Relaxed structures: P6/mmm ThNi2(10-11) on Fdd2 Sr3P4(010)

4 cells of ThNi2(10-11) on 2 of Sr3P4(010), with [01-1-1] along [101]; the film is strained by +3.0% and −3.5% in the plane and +0.6% along its normal. The learned potential PET-MAD placed the film on the substrate, for up to three pairs of terminations. DFT then relaxed up to 6 Å on each side of the interface, with the rest of the substrate held and the rest of the film rigid, and the same atoms of each slab alone.

The interface (40 Ni, 48 P, 36 Sr and 20 Th atoms), relaxed in r2SCAN+rVV10:
144
Lattice="2.9185 7.1356 0 -8.7556 7.1356 0 0 0 50.4" pbc="T T F"
P -5.947 8.416 6.931
P -0.11 8.416 6.931
Sr -0.114 0.204 6.953
Sr -3.033 7.34 6.953
P -4.349 4.746 8.144
P 1.488 4.746 8.144
P -7.279 9.612 8.243
P -1.442 9.612 8.243
Sr -1.486 3.476 8.431
Sr -4.405 10.611 8.431
P -2.983 5.839 9.581
P -5.901 12.974 9.581
Sr -5.869 7.068 9.691
Sr -0.032 7.068 9.691
Sr -7.281 10.682 11.175
Sr -1.443 10.682 11.175
P -1.505 2.248 11.279
P -4.424 9.384 11.279
P -5.846 5.984 12.631
P -0.009 5.984 12.631
Sr -2.94 7.136 12.612
Sr 2.897 7.136 12.612
P -5.847 8.287 12.592
P -0.009 8.287 12.592
P -4.433 4.876 13.948
P 1.404 4.876 13.948
Sr -1.451 3.6 14.03
Sr -4.37 10.736 14.03
Sr -5.829 7.168 15.533
Sr 0.008 7.168 15.533
P -0.055 1.308 15.614
P -2.974 8.444 15.614
P -1.469 2.417 16.931
P -4.387 9.552 16.931
Sr 1.438 3.568 16.951
P -1.469 4.719 16.97
Sr -1.481 10.703 16.951
P -4.387 11.854 16.97
P -5.892 5.827 18.287
P -0.055 5.827 18.287
Sr -2.911 7.103 18.369
Sr -5.829 14.239 18.369
Sr -1.451 3.535 19.871
Sr -4.37 10.671 19.871
P -7.352 9.395 19.953
P -1.515 9.395 19.953
P -0.009 1.151 21.27
P -2.928 5.984 21.309
Sr -5.859 7.136 21.29
Sr -0.022 7.136 21.29
P -2.928 8.287 21.27
P -5.846 13.12 21.309
P -1.515 4.876 22.626
P -4.433 12.012 22.626
Sr -4.37 3.6 22.708
Sr 1.467 3.6 22.708
Sr 0.008 0.033 24.21
Sr -2.911 7.168 24.21
P -5.892 8.444 24.292
P -0.055 8.444 24.292
Sr -1.481 3.568 25.628
P -4.387 4.719 25.648
P 1.45 4.719 25.648
P -7.306 9.552 25.609
P -1.469 9.552 25.609
Sr -4.4 10.703 25.628
P -2.97 5.824 26.985
Sr -5.875 7.087 27.04
P -5.893 12.972 26.982
Sr -0.007 7.075 27.073
P -1.456 2.2 28.358
P -4.373 9.35 28.498
Sr -1.549 10.701 28.476
Sr -7.16 10.733 28.591
Sr -2.88 7.114 29.866
P -5.694 8.276 29.934
P -0.029 8.576 29.877
P -5.802 6.014 30.052
Sr 0.035 0.301 30.17
P 0.018 6.437 30.381
Sr -1.434 3.922 30.655
Sr -4.345 10.727 31.189
P -4.408 4.724 31.403
Ni 1.269 5.247 31.657
P -7.297 10.223 31.758
Ni -0.74 6.5 32.622
Ni -3 5.388 32.903
Th -0.969 9.244 32.911
Ni 0.514 1.539 33.042
Th -5.302 7.357 32.978
Ni 1.269 7.856 33.417
Ni -5.388 4.533 33.493
Th -5.827 12.88 33.649
Ni -6.129 9.96 33.655
Th -0.533 4.095 33.803
Ni -3.584 9.314 33.834
Ni -2.448 7.237 34.255
Ni -6.233 6.216 35.306
Ni -2.354 2.458 35.353
Ni 1.601 4.301 35.566
Th -3.664 5.073 35.709
Th -7.811 8.681 35.747
Th -0.019 7.025 35.816
Ni -4.355 7.878 35.806
Ni -1.951 9.148 35.795
Th -4.295 10.668 35.902
Ni -5.588 13.162 36.279
Ni -0.701 3.981 36.364
Ni -1.515 5.521 37.896
Ni 2.133 7.304 37.896
Ni -5.893 9.088 37.896
Ni -2.244 10.872 37.896
Th -2.242 2.756 38.327
Th 1.406 4.54 38.327
Th -6.62 6.324 38.327
Th -2.972 8.108 38.327
Ni 0.676 1.778 38.758
Ni -3.702 5.346 38.758
Ni -0.054 7.13 38.758
Ni -4.432 10.697 38.758
Ni -0.239 3.12 40.455
Ni -4.617 6.688 40.455
Ni -0.969 8.472 40.455
Ni -5.346 12.04 40.455
Th -1.69 5.689 40.837
Th 1.958 7.473 40.837
Th -6.068 9.257 40.837
Th -2.42 11.041 40.837
Ni -2.41 2.911 41.415
Ni 1.238 4.695 41.415
Ni -6.788 6.479 41.415
Ni -3.14 8.262 41.415
Ni -3.416 4.291 43.048
Ni 0.232 6.075 43.048
Ni -7.794 7.858 43.048
Ni -4.146 9.642 43.048
Th -0.475 3.395 43.384
Th -4.853 6.963 43.384
Th -1.205 8.747 43.384
Th -5.583 12.315 43.384
Ni -2.073 6.143 43.508
Ni 1.575 7.927 43.508
Ni -6.451 9.711 43.508
Ni -2.803 11.495 43.508

The slab of Fdd2 Sr3P4(010) alone (48 P and 36 Sr atoms), relaxed in r2SCAN+rVV10:
84
Lattice="2.9185 7.1356 0 -8.7556 7.1356 0 0 0 38.4" pbc="T T F"
Sr -0.114 0.204 7.037
Sr -3.033 7.34 7.037
P -5.947 8.416 7.015
P -0.11 8.416 7.015
P -4.349 4.746 8.228
P 1.488 4.746 8.228
P -7.279 9.612 8.327
P -1.442 9.612 8.327
Sr -1.486 3.476 8.515
Sr -4.405 10.611 8.515
P -2.983 5.839 9.665
P -5.901 12.974 9.665
Sr -5.869 7.068 9.775
Sr -0.032 7.068 9.775
Sr -7.281 10.682 11.259
Sr -1.443 10.682 11.259
P -1.505 2.248 11.363
P -4.424 9.384 11.363
P -5.846 5.984 12.715
P -0.009 5.984 12.715
Sr -2.94 7.136 12.696
Sr 2.897 7.136 12.696
P -5.847 8.287 12.676
P -0.009 8.287 12.676
P -4.433 4.876 14.032
P 1.404 4.876 14.032
Sr -1.451 3.6 14.114
Sr -4.37 10.736 14.114
Sr -5.829 7.168 15.616
Sr 0.008 7.168 15.616
P -0.055 1.308 15.698
P -2.974 8.444 15.698
P -1.469 2.417 17.015
Sr 1.438 3.568 17.035
P -4.387 9.552 17.015
Sr -1.481 10.703 17.035
P -1.469 4.719 17.054
P -4.387 11.854 17.054
P -5.892 5.827 18.371
P -0.055 5.827 18.371
Sr -2.911 7.103 18.453
Sr -5.829 14.239 18.453
Sr -1.451 3.535 19.955
P -7.352 9.395 20.037
P -1.515 9.395 20.037
Sr -4.37 10.671 19.955
P -0.009 1.151 21.354
P -2.928 5.984 21.393
Sr -5.859 7.136 21.373
Sr -0.022 7.136 21.373
P -2.928 8.287 21.354
P -5.846 13.12 21.393
P -1.515 4.876 22.71
P -4.433 12.012 22.71
Sr -4.37 3.6 22.792
Sr 1.467 3.6 22.792
Sr 0.008 0.033 24.294
Sr -2.911 7.168 24.294
P -5.892 8.444 24.376
P -0.055 8.444 24.376
Sr -1.481 3.568 25.712
P -4.387 4.719 25.732
P 1.45 4.719 25.732
P -7.306 9.552 25.693
P -1.469 9.552 25.693
Sr -4.4 10.703 25.712
P -2.957 5.825 27.032
P -5.875 12.96 27.032
Sr -5.811 7.131 27.151
Sr 0.026 7.131 27.151
Sr 1.43 3.521 28.634
Sr -1.489 10.656 28.633
P -1.535 2.29 28.771
P -4.454 9.425 28.771
Sr -2.96 7.047 29.898
Sr 2.877 7.047 29.898
P -5.829 6.031 30.056
P 0.008 6.031 30.056
P -5.853 8.302 30.168
P -0.016 8.302 30.167
Sr -1.578 3.769 31.406
P -4.483 4.861 31.384
P 1.354 4.861 31.384
Sr -4.497 10.905 31.407

The strained slab of P6/mmm ThNi2(10-11) alone (40 Ni and 20 Th atoms), relaxed in r2SCAN+rVV10:
60
Lattice="2.9185 7.1356 0 -8.7556 7.1356 0 0 0 24" pbc="T T F"
Th -5.221 11.904 6.659
Th -5.063 7.224 6.912
Ni -0.772 6.478 6.974
Th -1.076 9.388 6.993
Ni -2.97 5.185 7.088
Th -0.44 3.856 7.152
Ni -5.472 4.52 7.45
Ni 1.607 6.204 7.384
Ni -7.942 7.46 7.37
Ni -6.36 9.571 7.479
Ni -1.412 1.388 7.579
Ni -3.795 9.502 7.658
Ni -2.631 7.356 8.139
Ni 1.539 4.284 8.919
Ni -6.406 6.28 9.032
Ni -2.535 2.631 9.3
Th -3.704 5.14 9.62
Th -0.034 6.909 9.558
Ni -4.548 7.955 9.647
Th -7.967 8.742 9.639
Ni -2.068 9.231 9.618
Ni -5.821 13.219 9.615
Th -4.51 10.754 9.806
Ni -0.659 4.069 9.974
Ni -1.528 5.496 11.648
Ni 2.12 7.28 11.648
Ni -5.906 9.064 11.648
Ni -2.258 10.848 11.648
Th -2.256 2.732 12.079
Th 1.393 4.516 12.079
Th -6.633 6.3 12.079
Th -2.985 8.084 12.079
Ni 0.662 1.754 12.51
Ni -3.716 5.322 12.51
Ni -0.068 7.106 12.51
Ni -4.445 10.673 12.51
Ni -0.253 3.096 14.207
Ni -4.63 6.664 14.207
Ni -0.982 8.448 14.207
Ni -5.36 12.015 14.207
Th -1.704 5.665 14.59
Th 1.945 7.449 14.59
Th -6.081 9.233 14.59
Th -2.433 11.017 14.59
Ni -2.424 2.887 15.167
Ni 1.224 4.671 15.167
Ni -6.802 6.454 15.167
Ni -3.154 8.238 15.167
Ni -3.43 4.267 16.801
Ni 0.219 6.051 16.801
Ni -7.808 7.834 16.801
Ni -4.159 9.618 16.801
Th -0.489 3.371 17.136
Th -4.867 6.939 17.136
Th -1.218 8.723 17.136
Th -5.596 12.291 17.136
Ni -2.087 6.119 17.26
Ni 1.562 7.903 17.26
Ni -6.465 9.687 17.26
Ni -2.816 11.47 17.26
